Relaxed structures from a DFT study of these cases:
- Si2Cl6 adsorbed on a full inhibitor layer of butanethiol (bound by BuSH → C4H9* + S* + ½ H2; 2.7 per nm²) on bare W(110)
- the reaction Si2Cl6 → Si(SiCl3)Cl2* + Cl* at a full inhibitor layer of butanethiol (bound by BuSH → C4H9* + S* + ½ H2; 2.7 per nm²) on bare W(110)
- the reaction Si2Cl6 → Si2Cl5* + Cl* at a full inhibitor layer of butanethiol (bound by BuSH → C4H9* + S* + ½ H2; 2.7 per nm²) on bare W(110)
- the reaction [S]* + Si2Cl6 → Cl* + [S]Si(SiCl3)Cl2* at a full inhibitor layer of butanethiol (bound by BuSH → C4H9* + S* + ½ H2; 2.7 per nm²) on bare W(110)
- Si2Cl6 adsorbed on a full inhibitor layer of butanethiol (bound by BuSH → C4H9* + S* + ½ H2; 2.7 per nm²), less one molecule per cell, on bare W(110)
- the reaction Si2Cl6 → Si(SiCl3)Cl2* + Cl* at a full inhibitor layer of butanethiol (bound by BuSH → C4H9* + S* + ½ H2; 2.7 per nm²), less one molecule per cell, on bare W(110)

They can include metastable forms and reference structures, such as a clean host or a free molecule. Learned potentials proposed many of the starting structures, and made any amorphous part.

A slab (C16Cl6H36S4Si2W84), relaxed in r2SCAN+rVV10 with the first 42 atoms held:
148
Lattice="12.9382 0 0 -5.9863 11.47 0 0 0 27.5" pbc="T T F"
W 3.862 0.273 6
W 11.586 0.819 6
W 6.373 1.365 6
W 1.159 1.912 6
W 8.883 2.458 6
W 3.669 3.004 6
W -1.545 3.55 6
W 6.179 4.096 6
W 0.965 4.643 6
W 8.69 5.189 6
W 3.476 5.735 6
W -1.738 6.281 6
W 5.986 6.827 6
W 0.772 7.374 6
W 8.497 7.92 6
W 3.283 8.466 6
W -1.931 9.012 6
W 5.793 9.558 6
W 0.579 10.104 6
W -4.635 10.651 6
W 3.09 11.197 6
W 0 0 8.235
W 7.724 0.546 8.235
W 2.51 1.092 8.235
W 10.235 1.639 8.235
W 5.021 2.185 8.235
W -0.193 2.731 8.235
W 7.531 3.277 8.235
W 2.317 3.823 8.235
W 10.042 4.37 8.235
W 4.828 4.916 8.235
W -0.386 5.462 8.235
W 7.338 6.008 8.235
W 2.124 6.554 8.235
W -3.09 7.101 8.235
W 4.635 7.647 8.235
W -0.579 8.193 8.235
W 7.145 8.739 8.235
W 1.931 9.285 8.235
W -3.283 9.832 8.235
W 4.441 10.378 8.235
W -0.772 10.924 8.235
W -1.536 3.537 10.412
W 0.575 10.114 10.447
W 3.871 0.266 10.472
W 11.588 0.819 10.473
W 6.37 1.363 10.468
W 1.163 1.905 10.476
W 8.883 2.451 10.478
W 3.67 2.985 10.493
W 6.186 4.108 10.491
W 0.976 4.635 10.46
W 8.704 5.195 10.463
W 3.473 5.752 10.494
W -1.742 6.284 10.492
W 5.969 6.834 10.463
W 0.769 7.369 10.48
W 8.484 7.917 10.482
W 3.269 8.472 10.46
W -1.944 9.004 10.493
W 5.784 9.557 10.476
W -4.627 10.659 10.496
W 3.09 11.203 10.474
W 7.789 0.515 12.65
W -0.198 2.74 12.62
W 7.547 3.24 12.633
W 2.341 3.87 12.646
W 10.055 4.315 12.594
W 4.779 4.881 12.646
W -0.431 5.449 12.636
W 7.14 8.751 12.637
W 1.917 9.245 12.604
W 4.459 10.409 12.641
W -0.774 10.928 12.624
W 2.579 1.084 12.694
W 10.275 1.626 12.697
W 5.08 2.206 12.723
W 7.328 6.059 12.692
W 2.093 6.554 12.704
W -3.118 7.099 12.716
W 4.625 7.702 12.729
W -0.589 8.263 12.654
W -3.335 9.793 12.739
W -5.946 11.445 12.674
C 9.477 0.37 14.4
C 4.387 0.904 14.411
S 1.391 2.455 14.404
S 8.522 4.693 14.382
S 5.644 6.249 14.433
S -1.388 6.821 14.415
C 2.721 7.911 14.412
C -5.069 9.952 14.43
H 10.558 2.336 14.575
H 5.469 2.878 14.577
H 1.647 5.928 14.567
H 2.257 8.927 14.625
H 8.379 0.234 14.66
H 3.321 0.735 14.694
H -2.805 9.857 14.704
H -5.663 10.874 14.712
H 3.954 10.864 14.73
H -1.091 11.412 14.718
H 3.752 8.038 14.804
H 7.216 9.121 14.804
C 10.036 1.525 15.219
C 4.91 2.075 15.221
C 1.973 6.852 15.203
C -3.797 9.952 15.279
H 1.003 7.253 15.508
H 9.208 2.106 15.639
H 4.064 2.649 15.612
H 11.91 0.668 15.804
H -3.833 7.874 15.829
H -3.694 10.926 15.766
H 6.782 1.264 15.864
H 3.613 5.738 16.044
C 11.072 1.191 16.278
C 5.913 1.754 16.318
H -0.94 3.147 16.286
C -3.735 8.845 16.327
H 6.786 3.735 16.395
C 2.697 6.225 16.386
H 1.521 4.409 16.474
H -1.576 8.827 16.478
Cl 5.277 9.048 16.852
H 10.625 0.491 16.992
H 5.459 1.024 16.999
C 11.56 2.44 16.996
H -4.603 8.955 16.986
C 6.33 3.008 17.072
C 1.807 5.237 17.127
H 3.004 7.035 17.057
C -2.446 8.911 17.133
Cl 1.486 9.853 17.11
H 10.734 2.944 17.504
H 5.463 3.487 17.537
H 0.889 5.718 17.475
H -0.618 2.198 17.741
H -2.371 9.858 17.676
H 7.051 2.782 17.858
H -2.392 8.1 17.86
H 2.32 4.819 17.995
Si 4.641 9.23 18.776
Si 2.489 10.176 18.854
Cl 8.625 0.714 19.16
Cl 4.604 7.388 19.639
Cl 5.931 10.432 19.795
Cl 1.445 9.343 20.388

A slab (C16Cl6H36S4Si2W84), relaxed in r2SCAN+rVV10 with the first 42 atoms held:
148
Lattice="12.9382 0 0 -5.9863 11.47 0 0 0 27.5" pbc="T T F"
W 3.862 0.273 6
W 11.586 0.819 6
W 6.373 1.365 6
W 1.159 1.912 6
W 8.883 2.458 6
W 3.669 3.004 6
W -1.545 3.55 6
W 6.179 4.096 6
W 0.965 4.643 6
W 8.69 5.189 6
W 3.476 5.735 6
W -1.738 6.281 6
W 5.986 6.827 6
W 0.772 7.374 6
W 8.497 7.92 6
W 3.283 8.466 6
W -1.931 9.012 6
W 5.793 9.558 6
W 0.579 10.104 6
W -4.635 10.651 6
W 3.09 11.197 6
W 0 0 8.235
W 7.724 0.546 8.235
W 2.51 1.092 8.235
W 10.235 1.639 8.235
W 5.021 2.185 8.235
W -0.193 2.731 8.235
W 7.531 3.277 8.235
W 2.317 3.823 8.235
W 10.042 4.37 8.235
W 4.828 4.916 8.235
W -0.386 5.462 8.235
W 7.338 6.008 8.235
W 2.124 6.554 8.235
W -3.09 7.101 8.235
W 4.635 7.647 8.235
W -0.579 8.193 8.235
W 7.145 8.739 8.235
W 1.931 9.285 8.235
W -3.283 9.832 8.235
W 4.441 10.378 8.235
W -0.772 10.924 8.235
W -1.537 3.537 10.413
W 0.575 10.114 10.447
W 3.871 0.266 10.473
W 11.588 0.82 10.472
W 6.369 1.362 10.467
W 1.163 1.905 10.478
W 8.883 2.451 10.478
W 3.67 2.984 10.493
W 6.186 4.108 10.491
W 0.977 4.635 10.46
W 8.704 5.195 10.464
W 3.473 5.752 10.492
W -1.742 6.284 10.492
W 5.969 6.834 10.464
W 0.769 7.37 10.48
W 8.484 7.918 10.483
W 3.268 8.473 10.46
W -1.943 9.005 10.493
W 5.784 9.557 10.476
W -4.627 10.659 10.496
W 3.09 11.202 10.474
W -0.196 2.738 12.621
W 7.547 3.235 12.632
W 2.343 3.872 12.646
W 10.053 4.318 12.596
W 4.78 4.88 12.645
W -0.431 5.449 12.634
W 7.138 8.748 12.637
W 1.916 9.245 12.606
W 4.457 10.406 12.639
W -0.774 10.929 12.625
W 7.789 0.516 12.651
W 2.576 1.087 12.697
W 10.276 1.627 12.698
W 5.079 2.205 12.721
W 7.333 6.057 12.693
W 2.091 6.556 12.702
W -3.117 7.103 12.716
W 4.625 7.702 12.725
W -0.59 8.264 12.654
W -3.336 9.794 12.737
W -5.95 11.444 12.672
C 9.483 0.368 14.401
C 4.388 0.904 14.411
S 1.395 2.466 14.407
S 8.513 4.679 14.384
S 5.645 6.25 14.431
S -1.392 6.817 14.415
C 2.721 7.905 14.414
C -5.07 9.954 14.426
H 10.553 2.343 14.564
H 5.465 2.879 14.577
H 1.616 5.934 14.55
H 2.257 8.921 14.63
H 8.385 0.233 14.662
H 3.322 0.733 14.694
H -2.807 9.854 14.703
H -5.663 10.877 14.708
H 3.962 10.862 14.729
H -1.088 11.413 14.719
H 3.752 8.029 14.806
H 7.213 9.123 14.799
C 10.045 1.524 15.214
C 4.905 2.078 15.22
C 1.971 6.843 15.196
C -3.799 9.95 15.278
H 1.009 7.251 15.519
H 9.219 2.1 15.644
H 4.056 2.65 15.605
H 11.94 0.698 15.769
H -3.845 7.872 15.826
H -3.696 10.924 15.765
H 6.783 1.286 15.88
H 3.568 5.631 15.976
C 11.099 1.2 16.258
C 5.903 1.765 16.326
H -0.954 3.175 16.264
C -3.743 8.842 16.324
H 6.754 3.756 16.413
C 2.701 6.179 16.354
H 1.395 4.457 16.494
H -1.584 8.81 16.475
Cl 5.259 9.054 16.904
H 10.676 0.488 16.973
H 5.45 1.03 17.002
C 11.574 2.454 16.976
H 3.09 6.967 17.007
H -4.611 8.956 16.983
C 6.294 3.026 17.083
C 1.778 5.255 17.135
C -2.454 8.901 17.13
Cl 1.42 9.779 17.137
H 10.746 2.939 17.5
H 5.415 3.495 17.533
H 0.92 5.802 17.536
H -0.587 2.224 17.707
H -2.373 9.848 17.673
H 7.004 2.809 17.882
H -2.406 8.09 17.859
H 2.303 4.79 17.972
Si 4.571 9.193 18.814
Si 2.443 10.183 18.851
Cl 8.63 0.731 19.035
Cl 4.468 7.331 19.626
Cl 5.849 10.341 19.906
Cl 1.399 9.467 20.442

A slab (C16Cl6H36S4Si2W84), relaxed in r2SCAN+rVV10 with the first 42 atoms held:
148
Lattice="12.9382 0 0 -5.9863 11.47 0 0 0 27.5" pbc="T T F"
W 3.862 0.273 6
W 11.586 0.819 6
W 6.373 1.365 6
W 1.159 1.912 6
W 8.883 2.458 6
W 3.669 3.004 6
W -1.545 3.55 6
W 6.179 4.096 6
W 0.965 4.643 6
W 8.69 5.189 6
W 3.476 5.735 6
W -1.738 6.281 6
W 5.986 6.827 6
W 0.772 7.374 6
W 8.497 7.92 6
W 3.283 8.466 6
W -1.931 9.012 6
W 5.793 9.558 6
W 0.579 10.104 6
W -4.635 10.651 6
W 3.09 11.197 6
W 0 0 8.235
W 7.724 0.546 8.235
W 2.51 1.092 8.235
W 10.235 1.639 8.235
W 5.021 2.185 8.235
W -0.193 2.731 8.235
W 7.531 3.277 8.235
W 2.317 3.823 8.235
W 10.042 4.37 8.235
W 4.828 4.916 8.235
W -0.386 5.462 8.235
W 7.338 6.008 8.235
W 2.124 6.554 8.235
W -3.09 7.101 8.235
W 4.635 7.647 8.235
W -0.579 8.193 8.235
W 7.145 8.739 8.235
W 1.931 9.285 8.235
W -3.283 9.832 8.235
W 4.441 10.378 8.235
W -0.772 10.924 8.235
W -1.541 3.55 10.408
W 0.577 10.11 10.446
W 3.878 0.266 10.455
W 11.588 0.817 10.477
W 6.366 1.366 10.465
W 1.158 1.901 10.457
W 8.886 2.452 10.474
W 3.671 3 10.513
W 6.186 4.109 10.498
W 0.99 4.647 10.481
W 8.704 5.188 10.456
W 3.468 5.725 10.53
W -1.733 6.283 10.482
W 5.963 6.828 10.458
W 0.77 7.37 10.483
W 8.482 7.923 10.471
W 3.252 8.466 10.457
W -1.945 9.009 10.483
W 5.798 9.575 10.465
W -4.629 10.662 10.505
W 3.086 11.201 10.471
W 7.783 0.512 12.635
W -0.24 2.771 12.581
W 7.545 3.239 12.634
W 10.045 4.328 12.617
W -0.402 5.462 12.647
W 4.667 7.737 12.6
W 7.151 8.736 12.625
W 1.917 9.207 12.639
W 4.451 10.387 12.628
W -0.78 10.912 12.62
W 0.068 0.023 12.713
W 2.636 1.073 12.674
W 10.259 1.634 12.691
W 5.089 2.19 12.724
W 2.261 3.77 12.676
W 4.78 4.936 12.73
W 7.382 6.031 12.669
W -3.102 7.114 12.677
W -0.602 8.256 12.65
W -3.332 9.791 12.736
W 2.098 6.614 12.82
C 9.453 0.33 14.342
C 4.409 0.879 14.417
S 1.121 1.954 14.353
S 8.476 4.641 14.397
S 5.752 6.532 14.387
S -1.45 6.779 14.394
C -5.102 9.919 14.441
H 8.354 0.182 14.611
H 10.621 2.222 14.627
H 5.662 2.743 14.598
Cl 2.987 5.004 14.638
H 2.264 9.189 14.619
H 3.932 10.809 14.65
C 2.27 8.043 14.687
H -2.837 9.841 14.719
H 7.237 10.836 14.718
H -1.091 11.353 14.675
H 3.365 0.744 14.766
H 7.183 9.111 14.841
H 3.306 7.89 15.016
C 10.023 1.432 15.223
C 5.046 1.986 15.236
C -3.829 9.944 15.287
H 9.205 2.029 15.633
H 4.261 2.608 15.677
H 0.35 8.116 15.672
H 11.801 0.415 15.846
H 6.759 0.84 15.823
H -3.737 10.922 15.769
C 1.361 7.758 15.88
H -3.879 7.872 15.857
H 1.273 6.679 16.046
C 10.972 0.958 16.311
C 6.023 1.5 16.3
C -3.787 8.848 16.346
H 7.329 3.226 16.357
H -1.633 8.839 16.545
H 11.413 1.831 16.793
Si 1.719 2.814 16.936
Cl 0.039 4.092 16.854
H 3.93 10.616 16.908
H 5.452 0.879 17.001
C 6.709 2.638 17.036
H -4.668 8.972 16.984
H 1.863 9.512 17.017
C 1.879 8.422 17.155
C -2.519 8.922 17.179
C 10.283 0.078 17.344
H 2.929 8.145 17.304
H 5.978 3.313 17.483
H -2.463 9.87 17.722
H 9.432 0.594 17.796
H 7.343 2.261 17.84
Cl 1.068 1.016 17.863
H -2.479 8.112 17.908
Cl 3.908 5.406 18.128
H 4.992 11.287 18.143
H 0.027 8.353 18.283
C 1.068 8.042 18.385
H 1.078 6.961 18.536
Si 2.819 3.782 18.8
H 1.47 8.508 19.287
Cl 4.164 2.427 19.571
Cl 1.65 4.439 20.353

A slab (C16Cl6H36S4Si2W84), relaxed in r2SCAN+rVV10 with the first 42 atoms held:
148
Lattice="12.9382 0 0 -5.9863 11.47 0 0 0 27.5" pbc="T T F"
W 3.862 0.273 6
W 11.586 0.819 6
W 6.373 1.365 6
W 1.159 1.912 6
W 8.883 2.458 6
W 3.669 3.004 6
W -1.545 3.55 6
W 6.179 4.096 6
W 0.965 4.643 6
W 8.69 5.189 6
W 3.476 5.735 6
W -1.738 6.281 6
W 5.986 6.827 6
W 0.772 7.374 6
W 8.497 7.92 6
W 3.283 8.466 6
W -1.931 9.012 6
W 5.793 9.558 6
W 0.579 10.104 6
W -4.635 10.651 6
W 3.09 11.197 6
W 0 0 8.235
W 7.724 0.546 8.235
W 2.51 1.092 8.235
W 10.235 1.639 8.235
W 5.021 2.185 8.235
W -0.193 2.731 8.235
W 7.531 3.277 8.235
W 2.317 3.823 8.235
W 10.042 4.37 8.235
W 4.828 4.916 8.235
W -0.386 5.462 8.235
W 7.338 6.008 8.235
W 2.124 6.554 8.235
W -3.09 7.101 8.235
W 4.635 7.647 8.235
W -0.579 8.193 8.235
W 7.145 8.739 8.235
W 1.931 9.285 8.235
W -3.283 9.832 8.235
W 4.441 10.378 8.235
W -0.772 10.924 8.235
W -1.528 3.545 10.42
W 5.964 6.832 10.449
W 3.241 8.474 10.439
W 0.567 10.115 10.445
W 3.866 0.27 10.472
W 11.589 0.817 10.465
W 6.366 1.368 10.47
W 1.171 1.909 10.464
W 8.893 2.454 10.471
W 3.677 3.008 10.52
W 6.188 4.108 10.489
W 0.996 4.644 10.491
W 8.709 5.179 10.452
W 3.472 5.723 10.522
W -1.733 6.277 10.486
W 0.767 7.369 10.482
W 8.475 7.916 10.48
W -1.952 9.006 10.487
W 5.796 9.565 10.465
W -4.632 10.647 10.493
W 3.077 11.199 10.465
W 7.793 0.522 12.648
W 10.268 1.618 12.649
W -0.211 2.71 12.595
W 7.547 3.234 12.637
W 10.059 4.301 12.638
W -0.394 5.455 12.648
W 4.629 7.747 12.568
W -0.609 8.257 12.646
W 1.909 9.227 12.627
W 4.428 10.397 12.627
W -0.783 10.912 12.619
W 2.57 1.084 12.667
W 5.085 2.212 12.711
W 2.291 3.825 12.728
W 4.815 4.973 12.715
W 7.402 5.98 12.658
W -3.098 7.098 12.677
W 7.123 8.685 12.671
W -5.955 11.424 12.655
W 2.105 6.632 12.819
W -3.364 9.774 12.752
C 9.508 0.389 14.397
C 4.408 0.865 14.381
S 8.473 4.606 14.425
S -1.443 6.794 14.394
S 5.924 6.851 14.369
S 1.305 2.313 14.47
C -5.082 10 14.451
H 8.39 0.183 14.579
H 5.538 2.807 14.613
H 2.242 9.197 14.62
H 3.966 10.821 14.611
H 3.367 0.687 14.711
Cl 3.147 5.087 14.667
C 2.274 8.053 14.675
H -2.816 9.823 14.708
H -5.632 10.954 14.706
H -1.07 11.353 14.659
H 7.178 9.231 14.873
H 3.315 7.916 14.998
C 4.984 1.99 15.224
C -3.801 9.96 15.286
C 9.915 1.236 15.621
H 10.982 1.473 15.562
H 9.381 2.191 15.572
H 6.818 1.03 15.721
H 4.168 2.551 15.691
H 0.39 8.193 15.712
H -3.912 7.884 15.829
H -3.654 10.926 15.776
H 1.182 6.653 15.933
C 1.368 7.731 15.866
C 6.005 1.533 16.255
C -3.794 8.85 16.332
H 7.142 3.36 16.498
H -1.642 8.776 16.535
Si 0.916 2.713 16.601
Cl -0.629 4.047 16.671
H 8.558 0.232 16.949
H 5.526 0.776 16.886
C 9.607 0.551 16.954
H -4.674 8.988 16.97
H 4.217 11.103 17.037
C 6.539 2.676 17.1
H 2.128 9.304 17.121
C 1.966 8.221 17.182
C -2.526 8.874 17.169
Cl 0.307 0.838 17.257
H 2.959 7.773 17.312
H 5.724 3.251 17.542
H -2.443 9.812 17.726
H 7.158 2.301 17.914
H -2.509 8.052 17.886
H 9.331 2.403 18.044
Cl 3.44 4.952 18.129
C 9.859 1.454 18.155
H 10.917 1.684 18.267
H 0.116 8.389 18.3
Si 2.311 3.28 18.411
H 0.901 6.819 18.448
C 1.086 7.894 18.381
Cl 3.549 1.701 18.805
H 9.519 0.984 19.08
H 1.548 8.212 19.318
Cl 1.114 3.581 20.037

A slab (C16H36S4W84), relaxed in r2SCAN+rVV10 with the first 42 atoms held:
140
Lattice="12.9382 0 0 -5.9863 11.47 0 0 0 25" pbc="T T F"
W 3.862 0.273 6
W 11.586 0.819 6
W 6.373 1.365 6
W 1.159 1.912 6
W 8.883 2.458 6
W 3.669 3.004 6
W -1.545 3.55 6
W 6.179 4.096 6
W 0.965 4.643 6
W 8.69 5.189 6
W 3.476 5.735 6
W -1.738 6.281 6
W 5.986 6.827 6
W 0.772 7.374 6
W 8.497 7.92 6
W 3.283 8.466 6
W -1.931 9.012 6
W 5.793 9.558 6
W 0.579 10.104 6
W -4.635 10.651 6
W 3.09 11.197 6
W 0 0 8.235
W 7.724 0.546 8.235
W 2.51 1.092 8.235
W 10.235 1.639 8.235
W 5.021 2.185 8.235
W -0.193 2.731 8.235
W 7.531 3.277 8.235
W 2.317 3.823 8.235
W 10.042 4.37 8.235
W 4.828 4.916 8.235
W -0.386 5.462 8.235
W 7.338 6.008 8.235
W 2.124 6.554 8.235
W -3.09 7.101 8.235
W 4.635 7.647 8.235
W -0.579 8.193 8.235
W 7.145 8.739 8.235
W 1.931 9.285 8.235
W -3.283 9.832 8.235
W 4.441 10.378 8.235
W -0.772 10.924 8.235
W -1.536 3.539 10.415
W 0.574 10.113 10.448
W 3.87 0.266 10.473
W 11.587 0.822 10.47
W 6.368 1.363 10.468
W 1.162 1.907 10.479
W 8.885 2.452 10.479
W 3.669 2.983 10.491
W 6.187 4.107 10.492
W 0.977 4.636 10.46
W 8.705 5.195 10.468
W 3.475 5.755 10.495
W -1.741 6.283 10.494
W 5.973 6.832 10.46
W 0.77 7.37 10.483
W 8.484 7.917 10.48
W 3.268 8.474 10.461
W -1.945 9.004 10.492
W 5.784 9.555 10.471
W -4.627 10.66 10.494
W 3.089 11.203 10.471
W 7.788 0.516 12.645
W -0.194 2.738 12.625
W 7.55 3.236 12.633
W 2.347 3.875 12.646
W 10.058 4.314 12.602
W 4.779 4.87 12.643
W -0.42 5.456 12.641
W 7.135 8.751 12.634
W 1.908 9.242 12.608
W 4.458 10.414 12.628
W -0.782 10.925 12.623
W 2.575 1.091 12.699
W 10.278 1.626 12.699
W 5.085 2.201 12.722
W 7.321 6.064 12.698
W 2.1 6.557 12.701
W -3.124 7.103 12.711
W 4.629 7.704 12.729
W -0.593 8.264 12.66
W -3.341 9.795 12.733
W -5.952 11.446 12.667
C 9.477 0.351 14.388
C 4.374 0.89 14.395
S 1.4 2.487 14.412
S 8.517 4.685 14.384
S 5.621 6.226 14.441
S -1.408 6.818 14.411
C 2.815 7.92 14.388
C -5.088 9.957 14.427
H 8.379 0.215 14.648
H 10.595 2.288 14.603
H 5.548 2.796 14.622
H 3.307 0.742 14.693
H 1.646 6.022 14.652
H 3.86 8.152 14.72
H 2.27 8.884 14.651
H -2.83 9.835 14.713
H 3.954 10.839 14.704
H -5.663 10.895 14.699
H -1.132 11.373 14.684
H 7.175 9.145 14.804
C 10.041 1.486 15.229
C 4.951 2.012 15.24
C 2.278 6.784 15.245
C -3.821 9.937 15.284
H 9.219 2.076 15.645
H 3.112 6.179 15.609
H 4.14 2.61 15.663
H 11.871 0.553 15.826
H 6.712 0.953 15.818
H -3.88 7.853 15.797
H -3.71 10.905 15.784
H 0.578 7.856 15.991
C 11.048 1.099 16.3
C 5.932 1.547 16.309
H -0.875 3.006 16.334
C -3.79 8.813 16.314
H 7.114 3.357 16.428
C 1.378 7.227 16.391
H 0.2 5.414 16.49
H -1.635 8.788 16.519
H 10.564 0.405 16.998
H 5.395 0.867 16.981
C 11.579 2.321 17.034
H 8.265 8.916 16.954
C 6.543 2.7 17.088
H 1.978 7.857 17.058
C 0.795 6.046 17.153
C -2.522 8.855 17.154
H 10.769 2.864 17.527
H 5.77 3.305 17.567
H 1.587 5.427 17.584
H -2.461 9.784 17.727
H -0.624 2.044 17.792
H 7.215 2.336 17.868
H -2.488 8.022 17.857
H 0.147 6.381 17.964

A slab (C16Cl6H36S4Si2W84), relaxed in r2SCAN+rVV10 with the first 42 atoms held:
148
Lattice="12.9382 0 0 -5.9863 11.47 0 0 0 27.5" pbc="T T F"
W 3.862 0.273 6
W 11.586 0.819 6
W 6.373 1.365 6
W 1.159 1.912 6
W 8.883 2.458 6
W 3.669 3.004 6
W -1.545 3.55 6
W 6.179 4.096 6
W 0.965 4.643 6
W 8.69 5.189 6
W 3.476 5.735 6
W -1.738 6.281 6
W 5.986 6.827 6
W 0.772 7.374 6
W 8.497 7.92 6
W 3.283 8.466 6
W -1.931 9.012 6
W 5.793 9.558 6
W 0.579 10.104 6
W -4.635 10.651 6
W 3.09 11.197 6
W 0 0 8.235
W 7.724 0.546 8.235
W 2.51 1.092 8.235
W 10.235 1.639 8.235
W 5.021 2.185 8.235
W -0.193 2.731 8.235
W 7.531 3.277 8.235
W 2.317 3.823 8.235
W 10.042 4.37 8.235
W 4.828 4.916 8.235
W -0.386 5.462 8.235
W 7.338 6.008 8.235
W 2.124 6.554 8.235
W -3.09 7.101 8.235
W 4.635 7.647 8.235
W -0.579 8.193 8.235
W 7.145 8.739 8.235
W 1.931 9.285 8.235
W -3.283 9.832 8.235
W 4.441 10.378 8.235
W -0.772 10.924 8.235
W -1.54 3.551 10.405
W 0.584 10.104 10.442
W 3.891 0.263 10.457
W 11.593 0.823 10.47
W 6.37 1.36 10.464
W 1.172 1.908 10.469
W 8.879 2.457 10.469
W 3.679 3.022 10.518
W 6.165 4.104 10.524
W 0.973 4.641 10.451
W 8.691 5.192 10.471
W 3.469 5.728 10.524
W -1.745 6.286 10.483
W 5.971 6.828 10.458
W 0.771 7.368 10.485
W 8.48 7.919 10.478
W 3.279 8.46 10.47
W -1.94 9.008 10.484
W 5.795 9.574 10.468
W -4.636 10.655 10.483
W 3.099 11.198 10.473
W 7.793 0.516 12.621
W 2.546 1.034 12.566
W -0.238 2.795 12.585
W 7.514 3.223 12.64
W 10.057 4.321 12.598
W -0.413 5.449 12.643
W 7.126 8.736 12.595
W 1.903 9.245 12.623
W 4.475 10.437 12.641
W -0.769 10.924 12.63
W 0.044 0.031 12.739
W 10.255 1.637 12.684
W 2.297 3.792 12.711
W 4.845 4.923 12.729
W 7.316 6.048 12.739
W 2.104 6.566 12.7
W -3.115 7.116 12.677
W 4.619 7.72 12.661
W -0.589 8.246 12.655
W -3.321 9.829 12.737
W 5.066 2.121 12.81
S 1.113 1.866 14.336
C 9.466 0.399 14.411
S 8.507 4.603 14.364
S -1.437 6.796 14.399
C 2.821 7.916 14.38
C -5.053 9.911 14.384
H 10.594 2.35 14.5
C 4.966 0.752 14.646
Cl 3.917 3.634 14.617
H 2.306 8.901 14.645
H -0.851 11.083 14.611
H 8.379 0.26 14.677
H 1.636 6.036 14.674
S 5.803 6.364 14.7
H 3.864 8.123 14.704
H 7.24 9.059 14.725
H -2.799 9.841 14.71
H 7.253 10.796 14.7
H 3.958 10.902 14.738
H 3.94 0.78 15.04
C 10.049 1.575 15.18
C 2.247 6.816 15.259
C -3.803 9.919 15.264
H 6.884 1.472 15.405
H 9.233 2.193 15.567
H 3.067 6.223 15.677
H -3.864 7.829 15.722
C 5.893 1.2 15.784
H -3.717 10.89 15.763
H 11.706 0.445 15.948
H 0.512 7.898 15.894
H 5.485 2.119 16.213
C 11.075 1.279 16.268
C -3.799 8.774 16.272
H 11.745 2.138 16.369
C 1.314 7.314 16.356
H 0.615 10.769 16.507
H 0.164 5.492 16.559
H -1.659 8.752 16.615
Si 6.165 5.859 16.815
Cl 5.169 9.34 16.776
C 6.024 0.152 16.889
H 8.226 8.86 16.87
H 1.885 8.002 16.989
H -0.957 11.229 17.125
C 0.743 6.175 17.185
C -2.589 8.775 17.188
H 9.671 0.189 17.521
Cl 8.085 5.532 17.491
C 10.408 0.99 17.605
Cl 5.005 4.366 17.645
H 1.542 5.602 17.663
H -2.601 7.899 17.84
H -2.576 9.665 17.823
H 7.612 1.205 17.921
H 9.894 1.881 17.973
H 0.082 6.552 17.968
Si 5.485 7.76 18.045
C 6.665 0.714 18.149
H 11.141 0.689 18.355
H 6.016 1.462 18.611
H 0.874 11.405 18.889
Cl 3.75 7.43 19.07
Cl 6.897 8.342 19.403
